Relaxed structures: F-43m BeSe(100) on P63mc GaN(10-10)

6 cells of BeSe(100) on 5 of GaN(10-10), with [010] along [0001]; the film is strained by +2.9% and +0.5% in the plane and −1.3% along its normal. The learned potential PET-MAD placed the film on the substrate, for up to three pairs of terminations. DFT then relaxed up to 6 Å on each side of the interface, with the rest of the substrate held and the rest of the film rigid, and the same atoms of each slab alone.

The interface (42 Be, 70 Ga, 70 N and 42 Se atoms), relaxed in r2SCAN+rVV10:
224
Lattice="0 5.1828 0 -15.9118 0 0 0 0 50.4" pbc="T T F"
N -12.729 3.224 7.619
N -9.547 3.224 7.619
N -6.364 3.224 7.619
N -3.182 3.224 7.619
N 0 3.224 7.619
Ga -12.731 5.015 7.883
Ga -9.548 5.015 7.883
Ga -6.366 5.015 7.883
Ga -3.183 5.015 7.883
Ga -0.001 5.015 7.883
Ga -14.319 2.605 8.424
Ga -11.137 2.605 8.424
Ga -7.954 2.605 8.424
Ga -4.772 2.605 8.424
Ga -1.59 2.605 8.424
N -14.321 0.658 8.498
N -11.139 0.658 8.498
N -7.957 0.658 8.498
N -4.774 0.658 8.498
N -1.592 0.658 8.498
N -14.32 3.223 10.344
N -11.137 3.223 10.344
N -7.955 3.223 10.344
N -4.773 3.223 10.344
N -1.59 3.223 10.344
Ga -14.322 5.163 10.398
Ga -11.139 5.163 10.398
Ga -7.957 5.163 10.398
Ga -4.774 5.163 10.398
Ga -1.592 5.163 10.398
N -12.731 0.646 11.262
N -9.549 0.646 11.262
N -6.367 0.646 11.262
N -3.184 0.646 11.262
N -0.002 0.646 11.262
Ga -12.728 2.606 11.252
Ga -9.546 2.606 11.252
Ga -6.364 2.606 11.252
Ga -3.181 2.606 11.252
Ga 0.001 2.606 11.252
Ga -12.729 0 13.101
Ga -9.547 0 13.101
Ga -6.365 0 13.101
Ga -3.182 0 13.101
Ga 0 0 13.101
N -12.729 3.23 13.101
N -9.547 3.23 13.101
N -6.365 3.23 13.101
N -3.182 3.23 13.101
N 0 3.23 13.101
N -14.321 0.639 14.019
N -11.138 0.639 14.019
N -7.956 0.639 14.019
N -4.774 0.639 14.019
N -1.591 0.639 14.019
Ga -14.321 2.591 14.019
Ga -11.138 2.591 14.019
Ga -7.956 2.591 14.019
Ga -4.774 2.591 14.019
Ga -1.591 2.591 14.019
Ga -14.321 0 15.856
Ga -11.138 0 15.856
Ga -7.956 0 15.856
Ga -4.774 0 15.856
Ga -1.591 0 15.856
N -14.321 3.23 15.856
N -11.138 3.23 15.856
N -7.956 3.23 15.856
N -4.774 3.23 15.856
N -1.591 3.23 15.856
N -12.729 0.639 16.775
N -9.547 0.639 16.775
N -6.365 0.639 16.775
N -3.182 0.639 16.775
N 0 0.639 16.775
Ga -12.729 2.591 16.775
Ga -9.547 2.591 16.775
Ga -6.365 2.591 16.775
Ga -3.182 2.591 16.775
Ga 0 2.591 16.775
Ga -12.729 0 18.613
Ga -9.547 0 18.613
Ga -6.365 0 18.613
Ga -3.182 0 18.613
Ga 0 0 18.613
N -12.729 3.23 18.613
N -9.547 3.23 18.613
N -6.365 3.23 18.613
N -3.182 3.23 18.613
N 0 3.23 18.613
N -14.321 0.639 19.531
N -11.138 0.639 19.531
N -7.956 0.639 19.531
N -4.774 0.639 19.531
N -1.591 0.639 19.531
Ga -14.321 2.591 19.531
Ga -11.138 2.591 19.531
Ga -7.956 2.591 19.531
Ga -4.774 2.591 19.531
Ga -1.591 2.591 19.531
Ga -14.322 0.007 21.363
Ga -11.117 0.007 21.367
Ga -4.763 0.006 21.359
N -14.311 3.235 21.374
N -11.127 3.237 21.378
N -7.964 3.224 21.376
N -4.782 3.234 21.377
N -1.594 3.227 21.378
Ga -7.974 5.177 21.369
Ga -1.597 5.18 21.359
N -6.376 0.63 22.21
N -0.014 0.629 22.231
N -12.704 0.656 22.221
N -9.548 0.636 22.336
N -3.174 0.647 22.26
Ga -15.9 2.566 22.269
Ga -12.722 2.596 22.289
Ga -9.547 2.586 22.291
Ga -6.368 2.566 22.285
Ga -3.196 2.59 22.283
Ga -6.301 5.162 24.035
Ga -12.773 0.048 24.058
Ga -3.227 0.063 24.142
N -15.894 3.225 24.134
N -6.392 3.217 24.145
Ga -15.885 5.168 24.095
Ga -9.555 0.023 24.213
N -12.723 3.289 24.152
N -9.53 3.251 24.165
N -3.198 3.294 24.159
N -14.334 0.645 24.831
N -4.804 0.725 24.876
Ga -1.599 2.556 24.863
N -7.874 0.548 24.977
N -1.563 0.666 24.952
N -11.185 0.768 25.042
Ga -14.302 2.485 25.012
Ga -7.965 2.483 24.993
Ga -4.782 2.563 25.041
Ga -11.136 2.674 25.01
Be -7.271 0.33 26.471
Be -1.614 0.42 26.533
Be -11.853 0.495 26.489
Se -5.693 4.217 27.324
Se -13.451 1.717 27.434
Se -10.901 4.036 27.416
Se -0.311 4.164 27.432
Se -2.988 1.778 27.492
Se -8.272 1.877 27.556
Be -14.895 0.364 28.648
Be -4.318 0.375 28.648
Be -9.588 0.366 28.716
Be -12.263 2.96 28.793
Be -6.865 3.042 28.791
Be -1.638 2.994 28.778
Se -10.913 1.641 30.002
Se -5.596 1.676 29.99
Se -0.283 1.667 29.978
Se -13.575 4.288 29.987
Se -8.254 4.315 30.007
Se -2.99 4.298 29.987
Be -1.634 0.393 31.248
Be -12.255 0.376 31.275
Be -6.923 0.414 31.276
Be -14.899 2.974 31.255
Be -9.583 2.978 31.264
Be -4.273 2.983 31.259
Se -13.565 1.686 32.528
Se -8.261 1.686 32.528
Se -2.958 1.686 32.528
Se -10.914 4.277 32.528
Se -5.61 4.277 32.528
Se -0.306 4.277 32.528
Be -14.891 0.39 33.8
Be -9.588 0.39 33.8
Be -4.284 0.39 33.8
Be -12.239 2.982 33.8
Be -6.936 2.982 33.8
Be -1.632 2.982 33.8
Se -10.914 1.686 35.072
Se -5.61 1.686 35.072
Se -0.306 1.686 35.072
Se -13.565 4.277 35.072
Se -8.261 4.277 35.072
Se -2.958 4.277 35.072
Be -12.239 0.39 36.345
Be -6.936 0.39 36.345
Be -1.632 0.39 36.345
Be -14.891 2.982 36.345
Be -9.588 2.982 36.345
Be -4.284 2.982 36.345
Se -13.565 1.686 37.617
Se -8.261 1.686 37.617
Se -2.958 1.686 37.617
Se -10.914 4.277 37.617
Se -5.61 4.277 37.617
Se -0.306 4.277 37.617
Be -14.892 0.391 38.874
Be -9.588 0.391 38.874
Be -4.284 0.391 38.874
Be -12.242 2.984 38.884
Be -6.937 2.984 38.884
Be -1.634 2.984 38.884
Se -10.909 1.683 40.141
Se -5.606 1.683 40.141
Se -0.302 1.683 40.141
Se -13.569 4.285 40.147
Se -8.265 4.285 40.147
Se -2.961 4.285 40.147
Be -12.238 0.394 41.438
Be -6.934 0.394 41.438
Be -1.63 0.394 41.438
Be -14.893 2.982 41.433
Be -9.589 2.982 41.433
Be -4.285 2.982 41.433
Be -14.887 0.396 42.793
Be -9.583 0.396 42.793
Be -4.279 0.396 42.793
Se -13.459 1.798 42.753
Se -8.155 1.798 42.753
Se -2.851 1.798 42.753
Se -11.011 4.175 42.751
Se -5.707 4.175 42.751
Se -0.403 4.175 42.751

The strained slab of F-43m BeSe(100) alone (42 Be and 42 Se atoms), relaxed in r2SCAN+rVV10:
84
Lattice="0 5.1828 0 -15.9118 0 0 0 0 28.8" pbc="T T F"
Be -12.236 0.398 6.633
Be -6.932 0.398 6.634
Be -1.627 0.397 6.634
Se -13.665 1.8 6.708
Se -8.361 1.8 6.709
Se -3.056 1.798 6.708
Se -10.808 4.179 6.708
Se -5.504 4.179 6.709
Se -0.199 4.177 6.708
Be -14.888 0.397 8.033
Be -9.584 0.398 8.033
Be -4.279 0.397 8.034
Be -12.236 2.989 8.037
Be -6.932 2.989 8.037
Be -1.627 2.989 8.037
Se -10.912 1.69 9.326
Se -5.608 1.689 9.326
Se -0.303 1.69 9.327
Se -13.559 4.288 9.326
Se -8.256 4.287 9.326
Se -2.951 4.287 9.327
Be -12.236 0.398 10.594
Be -6.932 0.397 10.594
Be -1.628 0.398 10.594
Be -14.888 2.99 10.591
Be -9.584 2.989 10.591
Be -4.28 2.989 10.591
Se -13.562 1.693 11.859
Se -8.258 1.693 11.859
Se -2.954 1.693 11.859
Se -10.91 4.285 11.859
Se -5.606 4.285 11.859
Se -0.302 4.285 11.859
Be -14.888 0.398 13.131
Be -9.584 0.398 13.131
Be -4.28 0.398 13.131
Be -12.236 2.989 13.131
Be -6.932 2.989 13.131
Be -1.628 2.989 13.131
Se -10.91 1.693 14.403
Se -5.606 1.693 14.403
Se -0.302 1.693 14.403
Se -13.562 4.285 14.403
Se -8.258 4.285 14.403
Se -2.954 4.285 14.403
Be -12.236 0.398 15.676
Be -6.932 0.398 15.676
Be -1.628 0.398 15.676
Be -14.888 2.989 15.676
Be -9.584 2.989 15.676
Be -4.28 2.989 15.676
Se -13.562 1.693 16.948
Se -8.258 1.693 16.948
Se -2.954 1.693 16.948
Se -10.91 4.285 16.948
Se -5.606 4.285 16.948
Se -0.302 4.285 16.948
Be -14.889 0.398 18.205
Be -9.585 0.398 18.205
Be -4.281 0.398 18.205
Be -12.238 2.992 18.215
Be -6.934 2.992 18.215
Be -1.631 2.992 18.215
Se -10.906 1.69 19.473
Se -5.602 1.69 19.473
Se -0.298 1.69 19.473
Se -13.566 4.292 19.478
Se -8.262 4.292 19.478
Se -2.958 4.292 19.478
Be -12.235 0.401 20.769
Be -6.931 0.401 20.769
Be -1.627 0.401 20.769
Be -14.89 2.989 20.764
Be -9.586 2.989 20.764
Be -4.282 2.989 20.764
Be -14.884 0.403 22.124
Be -9.58 0.403 22.124
Be -4.276 0.403 22.124
Se -13.455 1.805 22.084
Se -8.151 1.805 22.084
Se -2.848 1.805 22.084
Se -11.008 4.182 22.082
Se -5.704 4.182 22.082
Se -0.4 4.182 22.082

The interface (42 Be, 70 Ga, 70 N and 42 Se atoms), relaxed in r2SCAN+rVV10:
224
Lattice="0 5.1828 0 -15.9118 0 0 0 0 51.2" pbc="T T F"
N -12.729 3.224 6.823
N -9.547 3.224 6.823
N -6.364 3.224 6.823
N -3.182 3.224 6.823
N 0 3.224 6.823
Ga -12.731 5.015 7.087
Ga -9.548 5.015 7.087
Ga -6.366 5.015 7.087
Ga -3.183 5.015 7.087
Ga -0.001 5.015 7.087
Ga -14.319 2.605 7.628
Ga -11.137 2.605 7.628
Ga -7.954 2.605 7.628
Ga -4.772 2.605 7.628
Ga -1.59 2.605 7.628
N -14.321 0.658 7.702
N -11.139 0.658 7.702
N -7.957 0.658 7.702
N -4.774 0.658 7.702
N -1.592 0.658 7.702
N -14.32 3.223 9.548
N -11.137 3.223 9.548
N -7.955 3.223 9.548
N -4.773 3.223 9.548
N -1.59 3.223 9.548
Ga -14.322 5.163 9.602
Ga -11.139 5.163 9.602
Ga -7.957 5.163 9.602
Ga -4.774 5.163 9.602
Ga -1.592 5.163 9.602
N -12.731 0.646 10.466
N -9.549 0.646 10.466
N -6.367 0.646 10.466
N -3.184 0.646 10.466
N -0.002 0.646 10.466
Ga -12.728 2.606 10.456
Ga -9.546 2.606 10.456
Ga -6.364 2.606 10.456
Ga -3.181 2.606 10.456
Ga 0.001 2.606 10.456
Ga -12.729 0 12.304
Ga -9.547 0 12.304
Ga -6.365 0 12.304
Ga -3.182 0 12.304
Ga 0 0 12.304
N -12.729 3.23 12.304
N -9.547 3.23 12.304
N -6.365 3.23 12.304
N -3.182 3.23 12.304
N 0 3.23 12.304
N -14.321 0.639 13.223
N -11.138 0.639 13.223
N -7.956 0.639 13.223
N -4.774 0.639 13.223
N -1.591 0.639 13.223
Ga -14.321 2.591 13.223
Ga -11.138 2.591 13.223
Ga -7.956 2.591 13.223
Ga -4.774 2.591 13.223
Ga -1.591 2.591 13.223
Ga -14.321 0 15.06
Ga -11.138 0 15.06
Ga -7.956 0 15.06
Ga -4.774 0 15.06
Ga -1.591 0 15.06
N -14.321 3.23 15.06
N -11.138 3.23 15.06
N -7.956 3.23 15.06
N -4.774 3.23 15.06
N -1.591 3.23 15.06
N -12.729 0.639 15.979
N -9.547 0.639 15.979
N -6.365 0.639 15.979
N -3.182 0.639 15.979
N 0 0.639 15.979
Ga -12.729 2.591 15.979
Ga -9.547 2.591 15.979
Ga -6.365 2.591 15.979
Ga -3.182 2.591 15.979
Ga 0 2.591 15.979
Ga -12.729 0 17.816
Ga -9.547 0 17.816
Ga -6.365 0 17.816
Ga -3.182 0 17.816
Ga 0 0 17.816
N -12.729 3.23 17.816
N -9.547 3.23 17.816
N -6.365 3.23 17.816
N -3.182 3.23 17.816
N 0 3.23 17.816
N -14.321 0.639 18.735
N -11.138 0.639 18.735
N -7.956 0.639 18.735
N -4.774 0.639 18.735
N -1.591 0.639 18.735
Ga -14.321 2.591 18.735
Ga -11.138 2.591 18.735
Ga -7.956 2.591 18.735
Ga -4.774 2.591 18.735
Ga -1.591 2.591 18.735
Ga -14.321 0.01 20.582
Ga -11.14 0.013 20.587
Ga -7.955 0.009 20.582
Ga -4.774 0.013 20.586
Ga -1.594 0.013 20.587
N -14.314 3.236 20.566
N -11.142 3.237 20.573
N -7.96 3.235 20.568
N -4.77 3.238 20.569
N -1.602 3.237 20.573
Ga -9.554 2.576 21.445
Ga -6.361 2.576 21.433
Ga 0 2.577 21.424
N -15.91 0.637 21.489
N -12.734 0.633 21.491
N -9.543 0.636 21.487
N -6.368 0.635 21.493
N -3.185 0.636 21.491
Ga -12.727 2.574 21.456
Ga -3.191 2.576 21.462
N -12.734 3.243 23.337
N -6.366 3.248 23.294
N -15.907 3.255 23.285
N -9.55 3.254 23.325
Ga -12.727 0.014 23.409
Ga -9.552 0.021 23.402
Ga -6.359 0.017 23.411
Ga -3.187 0.024 23.413
Ga -0.004 0.021 23.41
N -3.198 3.254 23.357
Ga -7.956 2.443 23.933
Ga -14.333 2.435 23.969
Ga -1.587 2.457 23.972
Ga -4.789 2.45 24.056
Ga -11.131 2.458 24.06
N -11.136 0.636 24.203
N -7.958 0.647 24.245
N -4.772 0.63 24.236
N -1.596 0.652 24.219
N -14.319 0.631 24.251
Se -5.842 3.445 26.412
Se -11.395 3.589 26.444
Se -0.412 3.264 26.455
Be -6.766 2.271 27.834
Be -10.072 4.319 27.846
Be -12.13 2.301 27.894
Be -1.453 2.272 27.911
Be -15.336 4.343 27.886
Be -4.721 4.335 27.88
Se -11.068 0.732 29.036
Se -5.761 0.721 29.038
Se -8.436 3.289 28.958
Se -3.114 3.295 29.007
Se -0.466 0.7 29.076
Se -13.747 3.3 29.054
Be -15.046 2 30.341
Be -9.735 2.01 30.305
Be -4.434 2.007 30.317
Be -12.419 4.615 30.314
Be -7.13 4.609 30.284
Be -1.819 4.602 30.324
Se -13.729 0.712 31.594
Se -8.428 0.713 31.573
Se -3.129 0.714 31.587
Se -11.076 3.31 31.572
Se -5.786 3.311 31.564
Se -0.481 3.303 31.588
Be -12.409 2.01 32.847
Be -7.105 2.01 32.847
Be -1.801 2.01 32.847
Be -15.061 4.602 32.847
Be -9.757 4.602 32.847
Be -4.453 4.602 32.847
Se -11.083 0.715 34.12
Se -5.779 0.715 34.12
Se -0.475 0.715 34.12
Se -13.735 3.306 34.12
Se -8.431 3.306 34.12
Se -3.127 3.306 34.12
Be -15.061 2.01 35.392
Be -9.757 2.01 35.392
Be -4.453 2.01 35.392
Be -12.409 4.602 35.392
Be -7.105 4.602 35.392
Be -1.801 4.602 35.392
Se -13.735 0.715 36.664
Se -8.431 0.715 36.664
Se -3.127 0.715 36.664
Se -11.083 3.306 36.664
Se -5.779 3.306 36.664
Se -0.475 3.306 36.664
Be -12.409 2.01 37.937
Be -7.105 2.01 37.937
Be -1.801 2.01 37.937
Be -15.061 4.602 37.937
Be -9.757 4.602 37.937
Be -4.453 4.602 37.937
Se -11.082 0.716 39.188
Se -5.778 0.716 39.188
Se -0.474 0.716 39.188
Se -13.733 3.307 39.208
Se -8.429 3.307 39.208
Se -3.125 3.307 39.208
Be -15.082 1.995 40.461
Be -9.778 1.995 40.461
Be -4.474 1.995 40.461
Be -12.387 4.621 40.461
Be -7.083 4.621 40.461
Be -1.779 4.621 40.461
Se -13.732 0.717 41.732
Se -8.428 0.717 41.732
Se -3.124 0.717 41.732
Se -11.081 3.31 41.755
Se -5.777 3.31 41.755
Se -0.473 3.31 41.755
Be -12.757 2.356 42.873
Be -7.453 2.356 42.873
Be -2.149 2.356 42.873
Be -14.71 4.263 42.874
Be -9.406 4.263 42.874
Be -4.103 4.263 42.874
Se -13.736 3.307 44.41
Se -8.432 3.307 44.41
Se -3.128 3.307 44.41

The strained slab of F-43m BeSe(100) alone (42 Be and 42 Se atoms), relaxed in r2SCAN+rVV10:
84
Lattice="0 5.1828 0 -15.9118 0 0 0 0 32" pbc="T T F"
Se -11.097 3.291 6.969
Se -5.793 3.291 6.97
Se -0.489 3.291 6.969
Be -12.077 2.329 8.49
Be -6.773 2.33 8.491
Be -1.469 2.33 8.491
Be -15.418 4.249 8.491
Be -10.115 4.249 8.491
Be -4.811 4.249 8.491
Se -11.096 0.698 9.65
Se -0.487 0.699 9.65
Se -13.747 3.289 9.625
Se -8.444 3.289 9.626
Se -3.14 3.289 9.626
Se -5.792 0.699 9.65
Be -15.051 1.977 10.925
Be -9.748 1.977 10.925
Be -4.444 1.977 10.925
Be -12.443 4.602 10.924
Be -7.139 4.602 10.925
Be -1.835 4.602 10.925
Se -13.747 0.698 12.2
Se -8.443 0.698 12.2
Se -3.139 0.698 12.2
Se -11.095 3.289 12.18
Se -5.791 3.29 12.18
Se -0.487 3.289 12.179
Be -12.421 1.994 13.454
Be -7.117 1.994 13.454
Be -1.813 1.994 13.454
Be -15.073 4.585 13.454
Be -9.769 4.585 13.454
Be -4.465 4.585 13.454
Se -11.095 0.698 14.727
Se -5.791 0.698 14.727
Se -0.487 0.698 14.727
Se -13.747 3.289 14.727
Se -8.443 3.289 14.727
Se -3.139 3.289 14.727
Be -15.073 1.994 15.999
Be -9.769 1.994 15.999
Be -4.465 1.994 15.999
Be -12.421 4.585 15.999
Be -7.117 4.585 15.999
Be -1.813 4.585 15.999
Se -13.747 0.698 17.271
Se -8.443 0.698 17.271
Se -3.139 0.698 17.271
Se -11.095 3.289 17.271
Se -5.791 3.289 17.271
Se -0.487 3.289 17.271
Be -12.421 1.994 18.544
Be -7.117 1.994 18.544
Be -1.813 1.994 18.544
Be -15.073 4.585 18.544
Be -9.769 4.585 18.544
Be -4.465 4.585 18.544
Se -11.094 0.699 19.795
Se -5.79 0.699 19.795
Se -0.486 0.699 19.795
Se -13.745 3.29 19.814
Se -8.441 3.29 19.814
Se -3.137 3.29 19.814
Be -15.094 1.978 21.068
Be -9.79 1.978 21.068
Be -4.486 1.978 21.068
Be -12.399 4.604 21.067
Be -7.095 4.604 21.067
Be -1.791 4.604 21.067
Se -13.744 0.7 22.338
Se -8.44 0.7 22.338
Se -3.136 0.7 22.338
Se -11.093 3.293 22.362
Se -5.789 3.293 22.362
Se -0.485 3.293 22.362
Be -12.769 2.339 23.48
Be -7.465 2.339 23.48
Be -2.161 2.339 23.48
Be -14.723 4.247 23.481
Be -9.419 4.247 23.481
Be -4.115 4.247 23.481
Se -13.748 3.29 25.017
Se -8.444 3.29 25.017
Se -3.14 3.29 25.017
